Relaxed crystal structures

TiTe (P63/mmc), relaxed in PBE:
{"group": "P6_3/mmc", "cell": {"a": 3.68, "c": 7.282}, "sites": [["Ti", "2a", 0, 0, 0], ["Te", "2c", "1/3", "2/3", 0.25]]}

Ti4Re3Al (Im-3m), relaxed in r2SCAN:
{"group": "Im-3m", "cell": {"a": 6.232}, "sites": [["Al", "2a", 0, 0, 0], ["Re", "6b", 0, 0.5, 0.5], ["Ti", "8c", 0.25, 0.25, 0.25]]}

Ti2TaRe (Fm-3m), relaxed in r2SCAN:
{"group": "Fm-3m", "cell": {"a": 6.363}, "sites": [["Re", "4a", 0, 0, 0], ["Ta", "4b", 0.5, 0.5, 0.5], ["Ti", "8c", 0.25, 0.25, 0.25]]}

Ti2TaRe (F-43m), relaxed in r2SCAN:
{"group": "F-43m", "cell": {"a": 6.405}, "sites": [["Re", "4a", 0, 0, 0], ["Ti", "4b", 0.5, 0.5, 0.5], ["Ti", "4c", 0.25, 0.25, 0.25], ["Ta", "4d", 0.75, 0.75, 0.75]]}

Ti2IrGa (Fm-3m), relaxed in PBE:
{"group": "Fm-3m", "cell": {"a": 6.295}, "sites": [["Ir", "4a", 0, 0, 0], ["Ga", "4b", 0.5, 0.5, 0.5], ["Ti", "8c", 0.25, 0.25, 0.25]]}

TiMo (Fd-3m), relaxed in r2SCAN:
{"group": "Fd-3m", "origin": 1, "cell": {"a": 6.354}, "sites": [["Ti", "8a", 0, 0, 0], ["Mo", "8b", 0.5, 0.5, 0.5]]}

TiMo (Cmmm), relaxed in PBE:
{"group": "Cmmm", "cell": {"a": 3.179, "b": 4.671, "c": 4.299}, "sites": [["Ti", "2a", 0, 0, 0], ["Mo", "2c", 0.5, 0, 0.5]]}

Ti3MoRe (R3m), relaxed in r2SCAN:
{"group": "R3m", "cell": {"a": 4.441, "c": 13.899}, "sites": [["Re", "3a", 0, 0, 0], ["Ti", "3a", 0, 0, 0.1942], ["Ti", "3a", 0, 0, 0.4045], ["Ti", "3a", 0, 0, 0.6156], ["Mo", "3a", 0, 0, 0.8145]]}

Ti3WRe (R3m), relaxed in r2SCAN:
{"group": "R3m", "cell": {"a": 4.46, "c": 13.854}, "sites": [["Re", "3a", 0, 0, 0], ["Ti", "3a", 0, 0, 0.1928], ["Ti", "3a", 0, 0, 0.404], ["Ti", "3a", 0, 0, 0.6123], ["W", "3a", 0, 0, 0.8149]]}

TiMo (Fd-3m), relaxed in PBE:
{"group": "Fd-3m", "origin": 2, "cell": {"a": 6.351}, "sites": [["Ti", "8a", 0.125, 0.125, 0.125], ["Mo", "8b", 0.375, 0.375, 0.375]]}

TiMo (Imma), relaxed in PBE:
{"group": "Imma", "cell": {"a": 4.48, "b": 3.173, "c": 9.062}, "sites": [["Mo", "4e", 0, 0.25, 0.1145], ["Ti", "4e", 0, 0.25, 0.6345]]}
